Relaxed crystal structures

MgCdS2 (Pna21), relaxed in r2SCAN+rVV10:
{"group": "Pna2_1", "cell": {"a": 7.056, "b": 8.145, "c": 6.604}, "sites": [["Mg", "4a", 0.0824, 0.1253, 0], ["Cd", "4a", 0.085, 0.6246, 0.0002], ["S", "4a", 0.0769, 0.1184, 0.3697], ["S", "4a", 0.0891, 0.6316, 0.3856]]}

CdBeS2 (I-42d), relaxed in r2SCAN+rVV10:
{"group": "I-42d", "cell": {"a": 5.456, "c": 10.123}, "sites": [["Cd", "4a", 0, 0, 0], ["Be", "4b", 0, 0, 0.5], ["S", "8d", 0.3138, 0.25, 0.125]]}

MgCd2BeS4 (I-4), relaxed in r2SCAN+rVV10:
{"group": "I-4", "cell": {"a": 5.567, "c": 10.941}, "sites": [["Cd", "2a", 0, 0, 0], ["Cd", "2c", 0, 0.5, 0.25], ["Be", "2b", 0, 0, 0.5], ["Mg", "2d", 0, 0.5, 0.75], ["S", "8g", 0.2895, 0.2742, 0.1147]]}

MgCd2BeS4 (Pc), relaxed in r2SCAN+rVV10:
{"group": "Pn", "cell": {"a": 6.405, "b": 6.769, "c": 7.832, "beta": 89.96}, "sites": [["Be", "2a", 0, 0.827, 0.125], ["Mg", "2a", 0.0008, 0.3274, 0.3725], ["Cd", "2a", -0.0009, 0.8462, 0.6247], ["Cd", "2a", 0.0022, 0.3301, 0.8775], ["S", "2a", 0.3302, 0.8163, 0.118], ["S", "2a", 0.3799, 0.3147, 0.4033], ["S", "2a", 0.3948, 0.8759, 0.6319], ["S", "2a", 0.3965, 0.3271, 0.8468]]}

MgCdS2 (P41212), relaxed in r2SCAN+rVV10:
{"group": "P4_12_12", "cell": {"a": 6.93, "c": 8.254}, "sites": [["Mg", "4a", 0.1733, 0.1733, 0], ["Cd", "4a", 0.8235, 0.8235, 0], ["S", "8b", 0.3195, 0.3041, 0.7571]]}

MgCdS2 (P212121), relaxed in r2SCAN+rVV10:
{"group": "P2_12_12_1", "cell": {"a": 7.076, "b": 6.704, "c": 8.244}, "sites": [["Mg", "4a", 0.4375, 0.1577, 0.125], ["Cd", "4a", 0.056, 0.8431, 0.1245], ["S", "4a", 0.5958, 0.2743, 0.8821], ["S", "4a", 0.5823, 0.2921, 0.3677]]}

CaMgCd2S4 (Pc), relaxed in r2SCAN+rVV10:
{"group": "Pn", "cell": {"a": 6.676, "b": 7.324, "c": 8.392, "beta": 90.18}, "sites": [["Ca", "2a", 0, 0.8365, 0.125], ["Mg", "2a", 0.005, 0.3357, 0.376], ["Cd", "2a", 0.0071, 0.8246, 0.6239], ["Cd", "2a", 0.004, 0.3378, 0.8716], ["S", "2a", 0.41, 0.8371, 0.1171], ["S", "2a", 0.3694, 0.3394, 0.364], ["S", "2a", 0.3875, 0.8099, 0.6302], ["S", "2a", 0.3844, 0.3511, 0.884]]}

MgCdS2 (I-42d), relaxed in r2SCAN+rVV10:
{"group": "I-42d", "cell": {"a": 5.742, "c": 11.5}, "sites": [["Cd", "4a", 0, 0, 0], ["Mg", "4b", 0, 0, 0.5], ["S", "8d", 0.2647, 0.25, 0.125]]}
